Relaxed structures from a DFT study of these cases:
- rutile TiO2 with 1 Te for Ti in 8 formula units; stress-free
- anatase TiO2 with 1 Te for Ti in 8 formula units; stress-free
- α-PbO2-type TiO2 with 1 Te for Ti in 8 formula units; stress-free
- brookite TiO2 with 1 Te for Ti in 8 formula units; stress-free

They can include metastable forms, forms that only their symmetry keeps from distorting, and reference structures, such as a clean host or a free molecule. Many lattices were held, and may come from another functional. Learned potentials proposed many of the starting structures, and made any amorphous part.

A crystal, started in the rutile structure (Ti7TeO16), loosely relaxed in PBEsol with the lattice free:
{"group": "Imm2", "cell": {"a": 6.531, "b": 11.992, "c": 6.602}, "sites": [["O", "2a", 0, 0, 0.1888], ["O", "2a", 0, 0, 0.807], ["O", "2b", 0, 0.5, 0.1868], ["O", "2b", 0, 0.5, 0.8193], ["O", "4d", 0, 0.25, 0.1929], ["O", "4d", 0, 0.252, 0.8028], ["O", "8e", 0.195, 0.1218, 0.4997], ["O", "8e", 0.2019, 0.3619, 0.4947], ["Te", "2b", 0, 0.5, 0.488], ["Ti", "2a", 0, 0, 0.5233], ["Ti", "4d", 0, 0.1266, 0.0136], ["Ti", "4d", 0, 0.2433, 0.5038], ["Ti", "4d", 0, 0.3719, 0.9915]]}

A crystal, started in the rutile structure (Ti7TeO16), relaxed in PBEsol with the lattice free:
{"group": "Cm", "cell": {"a": 13.684, "b": 6.528, "c": 6.616, "beta": 118.84}, "sites": [["O", "2a", 0.1232, 0, 0.9304], ["O", "2a", 0.1245, 0, 0.32], ["O", "2a", 0.1248, 0.5, 0.819], ["O", "2a", 0.1273, 0.5, 0.4345], ["O", "2a", 0.3748, 0, 0.5681], ["O", "2a", 0.3751, 0.5, 0.6968], ["O", "2a", 0.3758, 0.5, 0.0661], ["O", "2a", 0.3759, 0, 0.1846], ["O", "4b", 0.0133, 0.2017, 0.5124], ["O", "4b", 0.2371, 0.298, 0.2345], ["O", "4b", 0.2534, 0.195, 0.7563], ["O", "4b", 0.4969, 0.1951, 0.9978], ["Te", "2a", 0.3755, 0.5, 0.3709], ["Ti", "2a", 0.0016, 0.5, 0.4853], ["Ti", "2a", 0.0036, 0, 0.0093], ["Ti", "2a", 0.1192, 0.5, 0.0952], ["Ti", "2a", 0.1319, 0, 0.6546], ["Ti", "2a", 0.2483, 0.5, 0.7382], ["Ti", "2a", 0.2501, 0, 0.2734], ["Ti", "2a", 0.3757, 0, 0.8829]]}

A crystal, started in the rutile structure (Ti7TeO16), relaxed in r2SCAN+rVV10 with the lattice free:
{"group": "Cm", "cell": {"a": 13.719, "b": 6.518, "c": 6.597, "beta": 118.71}, "sites": [["O", "2a", 0.122, 0, 0.9281], ["O", "2a", 0.1235, 0.5, 0.8189], ["O", "2a", 0.1262, 0, 0.3234], ["O", "2a", 0.1278, 0.5, 0.4346], ["O", "2a", 0.3749, 0, 0.5682], ["O", "2a", 0.3754, 0.5, 0.7051], ["O", "2a", 0.3755, 0.5, 0.0722], ["O", "2a", 0.3759, 0, 0.1846], ["O", "4b", 0.0125, 0.2015, 0.5079], ["O", "4b", 0.2377, 0.2981, 0.2322], ["O", "4b", 0.2532, 0.195, 0.7572], ["O", "4b", 0.4971, 0.1951, 0.9997], ["Te", "2a", 0.3756, 0.5, 0.3654], ["Ti", "2a", 0.0016, 0.5, 0.4918], ["Ti", "2a", 0.0041, 0, 0.0022], ["Ti", "2a", 0.1196, 0.5, 0.1016], ["Ti", "2a", 0.1319, 0, 0.6441], ["Ti", "2a", 0.2475, 0.5, 0.7386], ["Ti", "2a", 0.25, 0, 0.2708], ["Ti", "2a", 0.376, 0, 0.8875]]}

A crystal, started in the rutile structure (Ti7TeO16), relaxed in LDA with the lattice free:
{"group": "C2/m", "cell": {"a": 13.574, "b": 6.478, "c": 6.527, "beta": 118.7}, "sites": [["O", "4i", 0, 0.5, 0.6846], ["O", "4i", 0.0001, 0, 0.193], ["O", "4i", 0.249, 0.5, 0.9452], ["O", "4i", 0.2495, 0.5, 0.5553], ["O", "8j", 0.1217, 0.1958, 0.6214], ["O", "8j", 0.1379, 0.2979, 0.1383], ["Te", "2b", 0, 0.5, 0], ["Ti", "2c", 0, 0, 0.5], ["Ti", "4i", 0.1258, 0, 0.1117], ["Ti", "4i", 0.1279, 0.5, 0.6329], ["Ti", "4i", 0.2432, 0, 0.7283]]}

A crystal, started in the columbite structure (16 O, 1 Te and 7 Ti atoms), relaxed in PBEsol with the lattice free:
24
Lattice="-0.0407 0.0006 4.9472 4.6285 5.5358 -0.0369 -4.6274 5.5344 0.0386" pbc="T T T"
O -1.084 4.868 0.344
O -1.313 2.125 0.432
O 3.509 4.862 0.408
O -1.201 7.681 0.549
Ti 2.293 3.773 1.236
Ti 0.087 6.491 1.227
Ti -0.131 0.957 1.286
Ti -2.34 3.787 1.273
O 1.139 2.157 1.956
O 1.071 4.86 2.057
O 1.261 7.662 2.079
O -3.593 4.875 2.202
O -0.929 6.066 2.774
O -1.301 3.406 2.883
O 3.509 6.181 2.892
O -1.3 8.957 2.916
Ti -0.095 4.588 3.669
Ti 2.27 7.321 3.712
Te -2.364 7.366 3.751
Ti -0.002 10.122 3.787
O 1.219 3.423 4.532
O 1.032 6.179 4.529
O 1.209 8.942 4.575
O -3.779 6.067 4.721

A crystal, started in the columbite structure (16 O, 1 Te and 7 Ti atoms), loosely relaxed in r2SCAN+rVV10 with the lattice free:
24
Lattice="-0.0484 -0.0015 4.9553 4.6383 5.5264 -0.0463 -4.6311 5.5198 0.0435" pbc="T T T"
O -1.083 4.865 0.333
O -1.312 2.126 0.434
O 3.498 4.854 0.412
O -1.191 7.677 0.528
Ti 2.288 3.761 1.229
Ti 0.091 6.485 1.218
Ti -0.136 0.953 1.293
Ti -2.341 3.785 1.276
O 1.145 2.155 1.965
O 1.078 4.851 2.053
O 1.267 7.651 2.077
O -3.602 4.859 2.226
O -0.923 6.057 2.756
O -1.3 3.396 2.883
O 3.51 6.159 2.897
O -1.313 8.903 2.932
Ti -0.097 4.585 3.665
Ti 2.27 7.306 3.712
Te -2.358 7.365 3.746
Ti 0.002 10.111 3.804
O 1.216 3.396 4.526
O 1.033 6.158 4.526
O 1.207 8.914 4.581
O -3.805 6.029 4.763

A crystal, started in the columbite structure (16 O, 1 Te and 7 Ti atoms), loosely relaxed in LDA with the lattice free:
24
Lattice="-0.0425 -0.0003 4.9106 4.5907 5.4796 -0.0395 -4.5891 5.4777 0.0393" pbc="T T T"
O -1.075 4.831 0.342
O -1.302 2.111 0.432
O 3.478 4.817 0.399
O -1.193 7.606 0.543
Ti 2.271 3.725 1.225
Ti 0.088 6.418 1.213
Ti -0.132 0.937 1.279
Ti -2.321 3.748 1.264
O 1.132 2.138 1.935
O 1.059 4.815 2.045
O 1.251 7.592 2.059
O -3.565 4.835 2.188
O -0.928 6.009 2.753
O -1.291 3.369 2.864
O 3.481 6.114 2.873
O -1.29 8.863 2.891
Ti -0.079 4.537 3.648
Te -2.344 7.263 3.72
Ti 2.25 7.262 3.683
Ti -0.018 10.015 3.753
O 1.206 3.39 4.499
O 1.02 6.113 4.49
O 1.198 8.846 4.536
O -3.744 6 4.69

A crystal, started in the brookite structure (16 O, 1 Te and 7 Ti atoms), relaxed in PBEsol with the lattice free:
24
Lattice="-0.0044 0.0446 5.2087 0.0153 5.4741 0.0473 -9.3619 -0.0257 0.0079" pbc="T T T"
O -7.124 1.968 0.26
Ti -3.395 2.229 0.695
Ti -1.199 4.98 0.729
O -4.759 3.558 0.822
O -9.265 0.824 0.973
O -4.395 0.963 1.697
O -0.07 3.623 1.655
Ti -8.25 2.192 1.905
Te -5.875 4.961 1.93
O -2.46 2.243 2.433
O -2.12 4.948 2.418
O -6.781 3.293 2.763
O -7.283 0.73 2.88
Ti -3.383 0.641 3.29
Ti -1.185 3.37 3.35
O -4.739 4.699 3.523
O -9.26 2.029 3.571
O -4.523 1.928 4.256
O -0.188 4.8 4.264
Ti -8.17 0.52 4.527
Ti -5.932 3.144 4.526
O -2.483 0.716 5.015
O -2.114 3.441 5.04
O -7.008 4.678 5.115

A crystal, started in the brookite structure (16 O, 1 Te and 7 Ti atoms), loosely relaxed in r2SCAN+rVV10 with the lattice free:
24
Lattice="0.0008 0.0478 5.2198 0.0166 5.4699 0.0509 -9.3508 -0.0278 -0.0016" pbc="T T T"
O -7.107 1.946 0.256
Ti -3.408 2.236 0.69
Ti -1.198 4.974 0.738
O -4.752 3.572 0.814
O -9.247 0.813 0.973
O -4.4 0.978 1.714
O -0.062 3.618 1.661
Ti -8.222 2.191 1.901
Te -5.854 4.974 1.942
O -2.448 2.224 2.446
O -2.127 4.929 2.423
O -6.763 3.298 2.747
O -7.238 0.742 2.895
Ti -3.356 0.669 3.298
Ti -1.171 3.373 3.365
O -4.748 4.693 3.507
O -9.239 2.024 3.571
O -4.512 1.92 4.275
O -0.195 4.804 4.27
Ti -8.155 0.518 4.526
Ti -5.936 3.157 4.526
O -2.474 0.715 5.027
O -2.107 3.437 5.054
O -7.026 4.64 5.088

A crystal, started in the brookite structure (16 O, 1 Te and 7 Ti atoms), loosely relaxed in LDA with the lattice free:
24
Lattice="-0.005 0.05 5.1591 0.0141 5.4247 0.053 -9.2947 -0.0235 0.0089" pbc="T T T"
O -7.064 1.942 0.265
Ti -3.368 2.214 0.695
Ti -1.189 4.932 0.733
O -4.721 3.536 0.815
O -9.199 0.821 0.97
O -0.073 3.594 1.644
O -4.367 0.96 1.686
Ti -8.175 2.18 1.884
Te -5.84 4.936 1.894
O -2.441 2.219 2.418
O -2.113 4.9 2.406
O -6.739 3.271 2.73
O -7.225 0.733 2.853
Ti -3.363 0.627 3.272
Ti -1.177 3.34 3.322
O -9.188 2.012 3.549
O -4.717 4.653 3.497
O -4.492 1.91 4.217
O -0.191 4.764 4.224
Ti -8.123 0.535 4.484
Ti -5.881 3.131 4.473
O -2.465 0.718 4.975
O -2.1 3.418 5
O -6.967 4.634 5.074
